Relaxed structures: P-6m2 MoP(10-10) on P-3m1 TiTe2(0001)

6 cells of MoP(10-10) on 5 of TiTe2(0001), with [1-210] along [1-100]; the film is strained by +1.4% and −0.9% in the plane and +0.1% along its normal. The learned potential PET-MAD placed the film on the substrate, for up to three pairs of terminations. DFT then relaxed up to 6 Å on each side of the interface, with the rest of the substrate held and the rest of the film rigid, and the same atoms of each slab alone.

The interface (30 Mo, 30 P, 20 Te and 10 Ti atoms), relaxed in r2SCAN+rVV10:
90
Lattice="0 6.5512 0 -9.4558 -3.2756 0 0 0 38.4" pbc="T T F"
Te -7.571 -2.188 6.84
Te -5.68 1.087 6.84
Te -1.898 1.087 6.84
Te -3.789 4.363 6.84
Te -0.006 4.363 6.84
Ti -7.576 -0.014 8.557
Ti -3.793 -0.014 8.557
Ti -5.684 3.262 8.557
Ti -1.902 3.262 8.557
Ti -0.011 6.538 8.557
Te -5.681 -1.093 10.265
Te -7.572 2.182 10.265
Te -3.79 2.182 10.265
Te -0.007 2.182 10.265
Te -1.899 5.458 10.265
Te -7.576 -2.127 13.385
Te -5.684 1.145 13.385
Te -1.902 1.143 13.384
Te -3.794 4.427 13.386
Te -0.011 4.426 13.387
Ti -7.577 0.067 15.066
Ti -3.791 0.071 15.076
Ti -0.007 0.069 15.077
Ti -5.682 3.339 15.062
Ti -1.902 3.336 15.053
Te -5.684 -1.034 16.757
Te -7.569 2.248 16.758
Te -3.787 2.255 16.759
Te -0.01 2.252 16.76
Te -1.899 5.515 16.756
P -1.929 2.089 19.73
P -8.209 -1.185 19.765
P -5.054 -1.181 19.821
P -8.265 2.093 19.817
P -5.108 2.089 19.76
P -1.933 5.373 19.841
Mo -6.663 0.457 20.816
Mo -3.507 0.477 20.817
Mo -0.351 0.476 20.817
Mo -6.656 3.73 20.815
Mo -3.507 3.711 20.813
Mo -0.359 3.713 20.814
P -8.235 -2.814 22.647
P -8.236 0.459 22.646
P -5.083 0.462 22.649
P -1.931 0.463 22.649
P -5.083 3.735 22.645
P -1.931 3.734 22.645
Mo -6.659 -1.177 23.561
Mo -3.507 -1.178 23.563
Mo -6.659 2.099 23.561
Mo -3.507 2.101 23.56
Mo -0.355 2.1 23.56
Mo -0.355 5.373 23.563
P -8.235 -1.177 25.43
P -5.083 -1.177 25.43
P -8.235 2.098 25.43
P -5.083 2.099 25.43
P -1.931 2.099 25.43
P -1.931 5.374 25.43
Mo -6.659 0.461 26.358
Mo -3.507 0.461 26.358
Mo -0.355 0.461 26.358
Mo -6.659 3.736 26.358
Mo -3.507 3.736 26.358
Mo -0.355 3.736 26.358
P -8.238 -2.814 28.229
P -8.238 0.461 28.229
P -5.085 0.461 28.229
P -1.934 0.461 28.229
P -5.085 3.737 28.229
P -1.934 3.737 28.229
Mo -6.66 -1.178 29.151
Mo -3.508 -1.178 29.151
Mo -6.66 2.098 29.151
Mo -3.508 2.098 29.151
Mo -0.356 2.098 29.151
Mo -0.356 5.373 29.151
P -8.236 -1.181 31.059
P -5.084 -1.181 31.059
P -8.236 2.095 31.059
P -5.084 2.095 31.059
P -1.932 2.095 31.059
P -1.932 5.37 31.059
Mo -6.66 0.458 31.751
Mo -3.508 0.458 31.751
Mo -0.356 0.458 31.751
Mo -6.66 3.734 31.751
Mo -3.508 3.734 31.751
Mo -0.356 3.734 31.751

The strained slab of P-6m2 MoP(10-10) alone (30 Mo and 30 P atoms), relaxed in r2SCAN+rVV10:
60
Lattice="0 6.5512 0 -9.4558 -3.2756 0 0 0 25.6" pbc="T T F"
P -8.231 -1.12 6.829
P -5.079 -1.12 6.83
P -8.237 2.156 6.83
P -5.087 2.156 6.829
P -1.931 2.156 6.829
P -1.929 5.432 6.832
Mo -6.658 0.518 7.858
Mo -3.507 0.521 7.857
Mo -0.355 0.521 7.857
Mo -6.659 3.794 7.858
Mo -3.507 3.792 7.857
Mo -0.354 3.791 7.857
P -8.235 -2.757 9.687
P -8.235 0.518 9.687
P -5.082 0.518 9.687
P -1.931 0.519 9.686
P -5.082 3.793 9.687
P -1.931 3.793 9.686
Mo -6.658 -1.119 10.601
Mo -3.507 -1.12 10.601
Mo -6.659 2.156 10.601
Mo -3.507 2.156 10.6
Mo -0.355 2.156 10.6
Mo -0.355 5.432 10.601
P -8.235 -1.12 12.471
P -5.083 -1.12 12.471
P -8.235 2.156 12.471
P -5.083 2.156 12.471
P -1.931 2.156 12.471
P -1.931 5.432 12.471
Mo -6.659 0.518 13.398
Mo -3.507 0.518 13.398
Mo -0.355 0.518 13.398
Mo -6.659 3.794 13.398
Mo -3.507 3.794 13.398
Mo -0.355 3.794 13.398
P -8.237 -2.757 15.269
P -8.237 0.519 15.269
P -5.085 0.519 15.269
P -1.933 0.519 15.269
P -5.085 3.794 15.269
P -1.933 3.794 15.269
Mo -6.66 -1.121 16.191
Mo -3.508 -1.121 16.191
Mo -6.66 2.155 16.191
Mo -3.508 2.155 16.191
Mo -0.356 2.155 16.191
Mo -0.356 5.431 16.191
P -8.235 -1.123 18.1
P -5.083 -1.123 18.1
P -8.235 2.152 18.1
P -5.083 2.152 18.1
P -1.931 2.152 18.1
P -1.931 5.428 18.1
Mo -6.66 0.515 18.791
Mo -3.507 0.516 18.791
Mo -0.356 0.515 18.791
Mo -6.66 3.791 18.791
Mo -3.507 3.791 18.791
Mo -0.356 3.791 18.791
